Relaxed surfaces of CaPbTl2 (P4/mmm)

Miller indices refer to the conventional cell with roughly a = 4.8 Å, c = 4.8 Å. A slab's termination, or an adsorbate's site, needn't be the most stable one. Unless it was free, the lattice is the bulk crystal's, which may come from another functional.

A (001) slab (3 Ca, 3 Pb and 6 Tl atoms), relaxed in r2SCAN with the first 4 atoms held:
12
Lattice="4.782 0 0 0 4.782 0 0 0 27.5534" pbc="T T F"
Ca 0 0 12.523
Pb 2.391 2.391 12.523
Tl 2.391 0 15.03
Tl 0 2.391 15.03
Ca 0 0 7.48
Pb 2.391 2.391 7.495
Tl 2.391 0 9.939
Tl 0 2.391 9.939
Ca 0 0 17.451
Pb 2.391 2.391 17.777
Tl 2.391 0 20.201
Tl 0 2.391 20.201

A (111) slab (6 Ca, 6 Pb and 12 Tl atoms), relaxed in r2SCAN:
24
Lattice="6.7628 0 0 3.3814 6.0471 0 0 0 29.0367" pbc="T T F"
Tl 1.716 2.983 7.364
Tl 5.047 2.983 7.364
Pb 6.763 6.008 7.529
Ca 3.381 5.99 7.62
Tl 1.683 1.074 10.277
Tl 5.079 1.074 10.277
Pb 3.381 3.979 10.257
Ca 6.763 4.088 10.393
Ca 3.381 2.252 13.122
Tl 5.032 5.301 13.08
Tl 8.493 5.301 13.08
Pb 6.763 2.294 13.169
Pb 3.381 0.346 15.868
Ca 6.763 0.388 15.914
Tl 5.032 3.387 15.957
Tl 8.493 3.387 15.957
Ca 6.763 4.6 18.644
Tl 1.698 1.567 18.76
Tl 5.065 1.567 18.76
Pb 3.381 4.708 18.78
Ca 3.381 2.698 21.417
Pb 6.763 2.679 21.508
Tl 5.047 5.705 21.673
Tl 8.479 5.705 21.673

A (112) slab (14 Ca, 14 Pb and 28 Tl atoms), relaxed in r2SCAN:
56
Lattice="6.7628 0 0 0 16.8367 0 0 0 29.1159" pbc="T T F"
Tl 1.672 0.185 7.561
Tl 5.091 0.185 7.561
Pb 3.381 2.938 8.415
Ca 0 3.017 8.639
Pb 3.381 11.647 8.701
Ca 0 11.386 8.797
Tl 1.685 14.343 9.324
Tl 5.077 14.343 9.324
Tl 1.758 5.849 9.403
Tl 5.005 5.849 9.403
Pb 0 8.519 10.431
Ca 3.381 8.716 10.434
Pb 0 0.274 10.57
Ca 3.381 0.264 10.704
Tl 1.725 3.162 11.481
Tl 5.038 3.162 11.481
Tl 1.686 11.523 11.578
Tl 5.076 11.523 11.578
Pb 3.381 5.963 12.452
Pb 3.381 14.308 12.457
Ca 0 5.937 12.575
Ca 0 14.401 12.588
Tl 1.703 8.826 13.473
Tl 5.06 8.826 13.473
Tl 1.697 0.391 13.604
Tl 5.066 0.391 13.604
Pb 0 3.255 14.558
Ca 3.381 3.255 14.558
Pb 0 11.673 14.558
Ca 3.381 11.673 14.558
Tl 1.697 6.119 15.512
Tl 5.066 6.119 15.512
Tl 1.703 14.52 15.643
Tl 5.06 14.52 15.643
Ca 0 0.573 16.541
Ca 0 8.945 16.528
Pb 3.381 0.547 16.664
Pb 3.381 9.038 16.659
Tl 1.686 11.823 17.538
Tl 5.076 11.823 17.538
Tl 1.725 3.348 17.635
Tl 5.038 3.348 17.635
Ca 3.381 6.246 18.412
Pb 0 6.236 18.546
Ca 3.381 14.631 18.682
Pb 0 14.828 18.685
Tl 1.758 0.66 19.713
Tl 5.005 0.66 19.713
Tl 1.685 9.004 19.792
Tl 5.077 9.004 19.792
Ca 0 11.96 20.319
Pb 3.381 11.699 20.415
Ca 0 3.492 20.477
Pb 3.381 3.571 20.701
Tl 1.672 6.325 21.555
Tl 5.091 6.325 21.555

A (221) slab (14 Ca, 14 Pb and 28 Tl atoms), relaxed in r2SCAN:
56
Lattice="6.7628 0 0 0 21.1631 0 0 0 26.2343" pbc="T T F"
Tl 1.635 1.688 7.63
Tl 5.127 1.688 7.63
Pb 0 20.06 8.242
Pb 3.381 9.538 8.39
Ca 0 9.478 8.534
Ca 3.381 20.033 8.451
Tl 1.719 6.633 8.936
Tl 5.043 6.633 8.936
Tl 1.714 17.142 9.066
Tl 5.049 17.142 9.066
Pb 0 3.768 9.589
Pb 3.381 14.278 9.802
Ca 3.381 3.621 9.926
Ca 0 14.309 9.999
Tl 1.725 11.463 10.546
Tl 5.038 11.463 10.546
Tl 1.623 0.704 10.753
Tl 5.14 0.704 10.753
Pb 0 8.203 11.503
Ca 3.381 8.454 11.595
Ca 0 18.965 11.576
Pb 3.381 19.015 11.551
Tl 1.719 5.482 12.187
Tl 5.044 5.482 12.187
Tl 1.707 16.028 12.355
Tl 5.056 16.028 12.355
Ca 0 2.589 13.117
Pb 3.381 2.589 13.117
Pb 0 13.171 13.117
Ca 3.381 13.171 13.117
Tl 1.707 10.314 13.879
Tl 5.056 10.314 13.879
Tl 1.719 20.86 14.047
Tl 5.044 20.86 14.047
Ca 3.381 17.888 14.639
Pb 3.381 7.327 14.683
Ca 0 7.377 14.658
Pb 0 18.139 14.731
Tl 1.623 4.475 15.481
Tl 5.14 4.475 15.481
Tl 1.725 14.879 15.688
Tl 5.038 14.879 15.688
Ca 0 12.033 16.235
Ca 3.381 1.558 16.308
Pb 3.381 12.064 16.432
Pb 0 1.411 16.646
Tl 1.714 9.2 17.168
Tl 5.049 9.2 17.168
Tl 1.719 19.709 17.298
Tl 5.043 19.709 17.298
Ca 0 16.864 17.7
Ca 3.381 6.309 17.784
Pb 3.381 16.804 17.844
Pb 0 6.282 17.993
Tl 1.635 3.49 18.604
Tl 5.127 3.49 18.604
